Relaxed structures: Pnma TiSi(210) on P42/mnm SnO2(100)

1 cell of TiSi(210) on 3 of SnO2(100), with [001] along [010]; the film is strained by −1.3% and −4.7% in the plane and +1.5% along its normal. The learned potential PET-MAD placed the film on the substrate, for up to three pairs of terminations. DFT then relaxed up to 6 Å on each side of the interface, with the rest of the substrate held and the rest of the film rigid, and the same atoms of each slab alone.

The strained slab of Pnma TiSi(210) alone (20 Si and 20 Ti atoms), relaxed in r2SCAN+rVV10:
40
Lattice="0 4.7519 0 -9.6145 0 0 0 0 24" pbc="T T F"
Si -7.8 0.552 6.511
Si -2.993 4.385 6.511
Ti -5.339 0.687 6.931
Ti -0.531 4.25 6.93
Si -9.504 1.928 7.311
Si -4.697 3.009 7.311
Ti -2.422 1.914 7.461
Ti -7.23 3.023 7.461
Si -0.82 0.625 9.137
Si -5.627 4.312 9.137
Ti -7.918 0.648 9.232
Ti -3.111 4.289 9.232
Ti -5.015 1.885 9.798
Ti -0.208 3.052 9.797
Si -2.503 2.003 9.982
Si -7.31 2.934 9.984
Si -3.45 0.573 11.58
Si -8.259 4.362 11.579
Ti -0.927 0.659 11.72
Ti -5.736 4.286 11.718
Ti -7.657 1.903 12.274
Ti -2.847 3.028 12.274
Si -5.137 1.983 12.41
Si -0.335 2.962 12.408
Si -6.068 0.555 14.011
Si -1.263 4.386 14.012
Ti -3.561 0.67 14.178
Ti -8.369 4.267 14.178
Si -7.754 1.944 14.83
Ti -0.654 1.92 14.761
Ti -5.463 3.019 14.76
Si -2.947 2.996 14.83
Ti -6.134 0.651 16.523
Ti -1.328 4.288 16.523
Si -8.675 0.638 16.645
Si -3.868 4.301 16.648
Ti -3.226 1.88 17.038
Ti -8.033 3.06 17.037
Si -0.765 1.992 17.481
Si -5.572 2.947 17.483
